Relaxed structures from a DFT study of interstitial Ni at the As core of the 90° Shockley partial in GaAs (F-43m)

They can include metastable forms and reference structures, such as a clean host or a free molecule. Learned potentials proposed many of the starting structures, and made any amorphous part.

The defect in the dipole's cell (As288Ga288Ni, charge -3, net moment 1 μB), relaxed in r2SCAN:
577
Lattice="19.6274 -19.6999 0.0151 21.968 19.6999 -0.0305 0 0 16.0337" pbc="T T T"
As 20.418 -16.837 0.015
Ga 22.706 -15.998 0.016
As 15.652 -13.572 0.009
As 22.614 -13.539 0.01
Ga 17.974 -12.738 0.013
As 10.969 -10.269 0.02
As 17.96 -10.273 0.01
Ga 20.281 -9.446 0.009
As 20.328 -6.988 0.01
Ga 15.704 -6.158 0.003
Ga 22.647 -6.152 0.007
Ga 29.527 -6.18 -0.001
Ga 8.603 -6.117 0.018
As 36.304 -3.849 0.01
As 8.517 -3.659 0.022
As 15.835 -3.699 0
As 22.77 -3.697 0.011
As 29.607 -3.735 -0.007
Ga 3.835 -2.865 0.021
Ga 18.197 -2.884 0.009
Ga 25.093 -2.858 0.007
As 18.529 -0.439 0.011
As 25.331 -0.404 0.014
Ga 1.153 0.408 0.033
Ga 20.854 0.407 0.009
Ga 27.642 0.443 0.012
Ga 36.015 0.356 -0.004
As 21.126 2.858 0.005
As 28.06 2.883 0.009
As 14.349 3 -0.007
Ga 16.634 3.742 0.001
Ga 23.457 3.696 0.012
Ga 30.438 3.698 0.005
As 16.708 6.174 -0.003
As 23.574 6.155 0.001
As 30.542 6.162 0
Ga 32.906 6.932 0.002
Ga 19.003 6.981 -0.007
Ga 25.902 6.98 0.008
As 19.031 9.424 -0.011
As 25.944 9.441 -0.002
Ga 14.445 10.186 -0.013
Ga 21.328 10.256 -0.009
Ga 28.269 10.267 0.001
As 14.439 12.609 -0.016
As 21.301 12.705 -0.012
As 28.253 12.731 -0.009
Ga 16.726 13.427 -0.012
Ga 23.599 13.54 -0.012
As 23.507 15.99 -0.014
Ga 18.903 16.782 -0.024
As 3.49 -0.414 0.091
Ga 7.921 0.402 0.062
Ga 13.878 0.618 0.278
Ga 11.639 0.614 1.312
Ga 12.184 -6.062 1.945
As 12.248 -3.577 1.856
Ni 32.88 -0.85 1.947
As 10.957 2.936 1.9
Ga 8.701 7.036 1.944
As 16.96 -16.84 2.014
Ga 19.262 -16.002 2.02
As 19.159 -13.545 2.016
As 26.043 -13.492 1.991
Ga 14.453 -12.774 2.018
Ga 21.464 -12.718 2.013
As 14.462 -10.284 2.01
As 21.442 -10.261 2.011
As 28.313 -10.231 1.985
Ga 16.796 -9.45 2.018
Ga 30.622 -9.459 1.994
Ga 9.814 -9.397 2.027
Ga 23.745 -9.42 2.009
As 16.844 -6.98 2.023
As 23.788 -6.968 2.007
As 30.628 -7.03 2.001
As 9.834 -6.902 2.017
Ga 32.934 -6.268 1.997
Ga 19.183 -6.163 2.018
Ga 26.098 -6.138 1.999
As 32.938 -3.841 2.001
As 5.046 -3.665 2.032
As 19.312 -3.704 2.027
As 26.215 -3.686 2.001
Ga 35.216 -2.975 2.014
Ga 21.654 -2.866 2.021
Ga 28.539 -2.875 2
Ga 14.688 -2.821 1.984
As 35.102 -0.539 2.029
As 21.932 -0.416 2.039
As 28.749 -0.41 1.983
Ga 17.49 0.396 2.037
Ga 24.279 0.424 2.049
Ga 39.347 0.41 1.991
Ga 31.017 0.496 2.043
As 4.232 2.877 2.007
As 17.704 2.853 2.004
As 24.596 2.874 2.022
As 31.654 2.854 1.982
Ga 34.147 3.51 1.986
Ga 20.007 3.685 2.011
Ga 26.962 3.689 2.046
Ga 6.485 3.765 1.965
Ga 13.201 3.824 1.97
As 34.089 6.036 1.99
As 20.123 6.141 1.999
As 13.263 6.243 1.996
As 27.061 6.158 2.017
Ga 15.573 6.978 1.999
Ga 22.431 6.979 2.005
Ga 29.409 6.962 2.033
As 15.589 9.409 1.998
As 22.477 9.436 1.998
As 29.453 9.447 2.008
Ga 17.885 10.218 2
Ga 24.788 10.275 2
As 17.865 12.654 2.003
As 24.774 12.733 1.996
Ga 20.141 13.516 1.992
Ga 27.089 13.575 1.999
As 20.048 15.964 1.99
Ga 22.319 16.809 1.988
As 22.029 19.267 1.999
Ga 7.362 -2.787 2.07
As 15.201 -0.409 2.063
Ga 4.674 0.43 2.078
As 7.055 -0.332 2.211
As 11.751 -0.363 3.637
Ga 11.198 -2.755 3.917
Ga 9.847 3.817 3.928
As 9.841 6.249 3.941
As 20.428 -16.827 4.031
Ga 22.719 -15.993 4.03
As 15.677 -13.551 4.021
As 22.615 -13.54 4.02
Ga 17.994 -12.725 4.022
Ga 24.906 -12.705 4.011
As 10.979 -10.276 4.021
As 17.975 -10.265 4.018
As 24.875 -10.257 4.01
Ga 13.302 -9.406 4.006
Ga 20.293 -9.441 4.016
Ga 27.171 -9.438 3.996
As 20.342 -6.985 4.015
As 27.185 -7.004 4.005
As 13.328 -6.913 3.985
Ga 29.484 -6.224 4.001
Ga 15.684 -6.124 4.025
Ga 22.659 -6.145 4.013
Ga 8.682 -6.001 4.027
As 29.502 -3.805 4.023
As 36.299 -3.795 4.031
As 15.779 -3.656 4.036
As 22.793 -3.694 4.013
As 8.713 -3.493 4.036
Ga 31.784 -3.048 4.014
Ga 3.808 -2.871 4.025
Ga 18.162 -2.866 4.027
Ga 25.118 -2.852 4.018
As 31.84 -0.648 4.033
As 3.476 -0.416 4.032
As 25.435 -0.411 4.027
As 38.33 -0.428 4.03
Ga 1.158 0.42 4.022
Ga 36.021 0.409 4.011
As 28.138 2.827 4.036
As 35.434 2.825 4.003
As 14.272 2.867 3.958
As 21.128 2.86 4.015
As 7.564 3.007 3.997
Ga 16.57 3.67 4
Ga 23.458 3.703 4.02
Ga 37.746 3.689 3.993
As 16.679 6.122 3.999
As 30.586 6.088 4.034
As 23.581 6.165 4.007
Ga 18.98 6.944 4.003
Ga 32.931 6.922 3.997
Ga 12.133 7.036 3.996
Ga 25.908 7.002 4.01
As 19.023 9.392 3.999
As 12.133 9.463 3.996
As 25.965 9.47 4.002
Ga 14.446 10.217 3.998
Ga 21.316 10.243 4
Ga 28.296 10.316 4.001
As 14.438 12.644 3.996
As 21.293 12.696 3.997
As 28.313 12.797 3.997
Ga 16.721 13.469 4.005
Ga 23.589 13.534 3.998
As 23.487 15.986 3.997
Ga 18.911 16.807 4
As 18.487 -0.42 4.092
Ga 14.048 0.391 4.051
Ga 20.823 0.409 4.054
Ga 27.825 0.353 4.138
Ga 30.551 3.581 4.058
Ga 8.08 0.621 4.297
Ga 10.315 0.609 5.333
As 10.933 2.936 5.909
As 16.959 -16.837 6.048
Ga 19.263 -16.004 6.043
As 19.159 -13.544 6.033
As 26.039 -13.491 6.03
Ga 14.492 -12.731 6.025
Ga 21.464 -12.72 6.028
As 14.481 -10.255 6.01
As 21.439 -10.262 6.024
As 28.314 -10.238 5.998
Ga 9.815 -9.4 6.021
Ga 16.812 -9.44 6.021
Ga 23.741 -9.423 6.013
Ga 30.616 -9.444 6.014
As 16.858 -6.978 6.015
As 23.782 -6.973 6.019
As 30.62 -7.016 6.013
As 9.833 -6.906 6.027
Ga 32.928 -6.263 6.017
Ga 19.194 -6.163 6.019
Ga 12.181 -6.065 6.01
Ga 26.09 -6.145 6.013
As 32.912 -3.84 6.019
As 5.02 -3.691 6.02
As 19.325 -3.709 6.016
As 26.2 -3.703 6.023
As 12.235 -3.575 6.008
Ga 21.667 -2.872 6.016
Ga 35.14 -2.928 5.997
Ga 7.323 -2.806 6.019
Ga 28.486 -2.803 6.016
As 34.969 -0.462 5.962
As 21.971 -0.425 6.024
Ga 24.298 0.418 6.012
Ga 39.38 0.417 6.05
As 17.678 2.848 6.012
As 31.883 2.758 6.039
As 4.222 2.882 6.028
As 24.604 2.873 6.012
Ga 34.213 3.646 6.017
Ga 13.223 3.723 5.971
Ga 19.995 3.673 6.012
Ga 26.968 3.697 6.01
Ga 6.486 3.767 6.027
As 20.117 6.131 6.008
As 34.138 6.124 6.004
As 13.25 6.174 5.986
As 27.061 6.165 6.006
Ga 8.704 7.024 5.963
Ga 15.554 6.955 5.997
Ga 22.425 6.972 6.007
Ga 29.407 6.976 6.005
As 15.583 9.393 5.995
As 22.473 9.429 6.003
As 29.451 9.456 6.001
Ga 17.881 10.207 6
Ga 24.783 10.265 6.002
As 17.869 12.646 5.996
As 24.765 12.721 5.999
Ga 20.144 13.518 6.002
Ga 27.076 13.557 5.994
As 20.057 15.97 6.004
Ga 22.33 16.818 6.01
As 22.079 19.281 6.03
Ga 14.643 -2.793 6.064
As 29.08 -0.458 6.055
As 6.766 -0.396 6.102
Ga 4.486 0.419 6.074
Ga 17.304 0.404 6.087
Ga 32.633 0.354 6.102
As 14.913 -0.34 6.207
As 10.21 -0.387 7.637
Ga 10.826 -2.777 7.915
Ga 27.735 0.355 7.892
Ga 9.865 3.785 7.93
Ga 22.705 -15.997 8.047
As 15.666 -13.555 8.039
As 22.613 -13.539 8.036
Ga 17.985 -12.728 8.039
Ga 24.895 -12.67 8.024
As 10.971 -10.264 8.029
As 17.965 -10.265 8.032
As 24.878 -10.228 8.02
Ga 13.308 -9.439 8.018
Ga 20.285 -9.443 8.029
Ga 27.182 -9.416 8.003
As 13.357 -6.96 7.995
As 20.33 -6.985 8.03
As 27.212 -6.975 8.014
Ga 15.706 -6.155 8.023
Ga 22.648 -6.152 8.025
Ga 29.518 -6.177 8.021
Ga 8.604 -6.117 8.032
As 36.284 -3.812 7.975
As 8.518 -3.659 8.038
As 15.836 -3.697 8.019
As 22.771 -3.699 8.031
As 29.563 -3.737 8.012
Ga 3.838 -2.862 8.042
Ga 18.198 -2.883 8.025
Ga 25.092 -2.856 8.016
As 18.528 -0.439 8.025
As 25.374 -0.413 8.021
Ga 20.854 0.405 8.017
Ga 35.998 0.4 7.952
As 28.112 2.826 7.991
As 35.418 2.823 8.035
As 7.624 2.887 8.005
As 21.125 2.856 8.016
As 14.347 2.999 8.007
Ga 30.519 3.593 7.981
Ga 16.631 3.74 8.013
Ga 23.456 3.694 8.009
Ga 37.737 3.68 8.036
As 30.571 6.095 7.986
As 9.835 6.22 7.963
As 16.707 6.172 8.004
As 23.573 6.154 8.01
Ga 32.911 6.941 7.995
Ga 12.132 7.003 7.988
Ga 19.002 6.977 8.01
Ga 25.9 6.982 8.007
As 12.13 9.435 7.994
As 19.034 9.419 8.007
As 25.945 9.443 8.006
Ga 14.443 10.193 7.998
Ga 21.329 10.256 8.006
Ga 28.269 10.272 8.004
As 14.434 12.62 8
As 21.305 12.705 8.005
As 28.254 12.734 8.002
Ga 16.716 13.453 7.987
Ga 23.601 13.542 8.007
As 23.512 15.992 8.01
Ga 18.894 16.792 8.006
As 20.417 -16.834 8.06
Ga 31.879 -3.045 8.074
As 3.494 -0.411 8.127
As 38.292 -0.445 8.053
Ga 1.157 0.412 8.102
Ga 7.923 0.404 8.08
Ga 13.877 0.616 8.294
As 32.427 -0.658 8.39
Ga 11.639 0.612 9.329
As 34.644 -0.658 9.679
As 12.247 -3.576 9.873
As 10.958 2.934 9.915
As 19.142 -13.563 10.044
As 26.042 -13.494 10.011
Ga 14.438 -12.787 10.042
Ga 21.451 -12.727 10.039
As 14.456 -10.294 10.033
As 21.435 -10.27 10.032
As 28.306 -10.238 10.005
Ga 16.788 -9.459 10.039
Ga 30.613 -9.474 10.017
Ga 9.812 -9.398 10.038
Ga 23.739 -9.424 10.029
As 16.84 -6.986 10.043
As 23.784 -6.973 10.028
As 30.61 -7.047 10.022
As 9.833 -6.903 10.032
Ga 32.923 -6.348 10.042
Ga 19.178 -6.168 10.037
Ga 12.183 -6.062 9.963
Ga 26.094 -6.141 10.019
As 5.05 -3.668 10.05
As 19.309 -3.708 10.045
As 26.203 -3.69 10.021
Ga 35.145 -3.056 9.98
Ga 21.649 -2.868 10.035
Ga 28.52 -2.873 10.025
Ga 14.688 -2.821 10.001
As 21.929 -0.418 10.046
As 28.731 -0.418 9.987
Ga 24.274 0.425 10.024
As 31.611 2.803 10.027
As 4.239 2.873 10.03
As 17.704 2.854 10.018
As 24.595 2.874 10.014
Ga 34.053 3.557 10.007
Ga 20.007 3.684 10.022
Ga 26.962 3.685 9.99
Ga 6.487 3.764 9.986
Ga 13.201 3.821 9.985
As 20.124 6.139 10.015
As 34.062 6.063 9.999
As 13.264 6.239 10.01
As 27.06 6.155 10.007
Ga 8.698 7.031 9.965
Ga 15.576 6.966 10.008
Ga 22.432 6.978 10.014
Ga 29.408 6.96 9.995
As 15.595 9.393 9.998
As 22.478 9.435 10.011
As 29.452 9.445 10.002
Ga 17.882 10.224 10.008
Ga 24.789 10.272 10.011
As 17.859 12.664 10.001
As 24.776 12.73 10.011
Ga 20.138 13.515 10.006
Ga 27.091 13.573 10.013
As 20.046 15.957 10.008
Ga 22.314 16.808 10.007
As 21.98 19.257 10.038
As 16.938 -16.896 10.064
Ga 19.236 -16.022 10.066
As 32.917 -3.942 10.061
Ga 7.366 -2.79 10.087
As 15.202 -0.409 10.079
Ga 4.687 0.427 10.104
Ga 17.49 0.396 10.051
Ga 31.031 0.39 10.07
As 7.066 -0.334 10.23
Ga 39.249 0.33 10.157
As 11.753 -0.364 11.655
Ga 11.198 -2.755 11.934
Ga 9.85 3.81 11.946
Ga 22.72 -15.995 12.049
As 15.59 -13.674 12.041
As 22.616 -13.54 12.038
Ga 17.927 -12.795 12.042
Ga 24.908 -12.699 12.029
As 10.969 -10.275 12.04
As 17.941 -10.317 12.036
As 24.883 -10.247 12.028
Ga 20.267 -9.471 12.034
Ga 13.294 -9.413 12.026
Ga 27.182 -9.419 12.015
As 20.327 -7.007 12.033
As 27.21 -6.974 12.023
As 13.324 -6.918 12.004
Ga 22.647 -6.157 12.03
Ga 29.518 -6.183 12.026
Ga 15.679 -6.128 12.044
Ga 8.682 -6.006 12.044
As 36.318 -3.781 12
As 22.78 -3.701 12.032
As 29.585 -3.733 12.032
Ga 31.89 -2.963 12.039
Ga 3.807 -2.878 12.041
Ga 18.158 -2.866 12.044
Ga 25.104 -2.857 12.027
As 37.948 -0.477 12.037
As 3.478 -0.424 12.045
As 25.382 -0.406 12.034
Ga 34.376 0.309 12.005
Ga 1.155 0.398 12.035
Ga 27.72 0.43 12.03
As 35.168 2.687 12.02
As 14.274 2.866 11.974
As 21.13 2.86 12.027
As 28.075 2.876 12.026
As 7.569 3.002 12.014
Ga 37.629 3.514 12.021
Ga 16.574 3.669 12.016
Ga 23.46 3.704 12.018
Ga 30.459 3.668 12.034
As 16.681 6.121 12.014
As 30.548 6.14 12.021
As 9.841 6.24 11.958
As 23.582 6.165 12.017
Ga 18.981 6.947 12.017
Ga 32.905 6.926 12.015
Ga 12.133 7.023 12.013
Ga 25.911 6.998 12.011
As 12.134 9.446 12.012
As 19.02 9.397 12.011
As 25.966 9.465 12.012
Ga 14.459 10.161 12.009
Ga 21.317 10.24 12.015
Ga 28.296 10.31 12.006
As 14.461 12.572 12.004
As 21.292 12.691 12.01
As 28.314 12.791 12.009
Ga 16.713 13.479 12
Ga 23.588 13.527 12.012
As 23.488 15.976 12.01
Ga 18.936 16.871 12.006
As 20.435 -16.843 12.051
As 15.776 -3.659 12.054
As 8.714 -3.497 12.053
As 32.031 -0.489 12.061
As 18.486 -0.42 12.107
Ga 14.05 0.39 12.068
Ga 20.823 0.41 12.063
Ga 8.088 0.617 12.315
Ga 10.32 0.607 13.353
Ga 39.286 0.323 13.902
As 10.937 2.933 13.927
As 16.932 -16.904 14.042
Ga 19.231 -16.028 14.038
As 19.139 -13.568 14.043
As 26.038 -13.496 14.045
Ga 14.433 -12.793 14.037
Ga 21.449 -12.73 14.039
As 14.454 -10.3 14.023
As 21.432 -10.271 14.038
As 28.307 -10.248 14.014
Ga 16.788 -9.469 14.035
Ga 30.608 -9.468 14.027
Ga 9.813 -9.401 14.043
Ga 23.738 -9.424 14.028
As 16.846 -6.999 14.03
As 23.783 -6.971 14.034
As 30.612 -7.044 14.027
As 9.832 -6.907 14.047
Ga 32.931 -6.362 14.004
Ga 19.183 -6.175 14.034
Ga 12.179 -6.064 14.027
Ga 26.094 -6.14 14.028
As 32.947 -3.965 13.982
As 5.021 -3.7 14.036
As 19.317 -3.718 14.032
As 26.201 -3.688 14.035
As 12.234 -3.575 14.026
Ga 35.179 -3.083 14.034
Ga 21.657 -2.876 14.034
Ga 28.516 -2.874 14.039
Ga 7.322 -2.811 14.036
As 21.956 -0.427 14.041
Ga 24.271 0.432 14.029
As 4.229 2.877 14.04
As 17.682 2.851 14.031
As 24.581 2.882 14.031
Ga 34.037 3.55 14.036
Ga 13.226 3.72 13.989
Ga 20.001 3.675 14.029
Ga 26.93 3.716 14.03
Ga 6.49 3.763 14.042
As 20.119 6.134 14.024
As 34.059 6.057 14.031
As 13.253 6.168 14.004
As 27.05 6.178 14.025
Ga 15.559 6.944 14.019
Ga 8.701 7.015 13.978
Ga 22.43 6.97 14.024
Ga 29.391 6.998 14.021
As 15.588 9.377 14.021
As 22.473 9.427 14.02
As 29.443 9.47 14.019
Ga 17.879 10.214 14.012
Ga 24.786 10.257 14.019
As 17.86 12.654 14.003
As 24.764 12.713 14.016
Ga 20.14 13.513 14.014
Ga 27.077 13.548 14.011
As 20.051 15.956 14.005
Ga 22.321 16.812 14.015
As 22.033 19.266 14.012
Ga 14.642 -2.791 14.081
As 6.771 -0.401 14.116
As 28.764 -0.418 14.074
Ga 4.493 0.414 14.081
Ga 17.307 0.407 14.105
Ga 31.09 0.38 14.09
As 31.594 2.815 14.058
As 14.915 -0.339 14.225
As 34.729 -0.695 14.274
As 32.57 -0.661 15.723
As 10.209 -0.388 15.657
Ga 10.825 -2.778 15.933
Ga 9.865 3.783 15.947
Ga 24.896 -12.67 16.035
As 24.88 -10.226 16.034
Ga 13.305 -9.443 16.03
Ga 27.184 -9.414 16.018
As 13.356 -6.964 16.008
As 27.217 -6.97 16.028
Ga 31.924 -3.018 15.953
As 38.319 -0.455 15.998
As 35.392 2.773 15.997
As 7.624 2.885 16.021
Ga 37.711 3.661 16.006
As 9.835 6.218 15.978
Ga 12.132 6.999 16.005
As 12.132 9.43 16.009
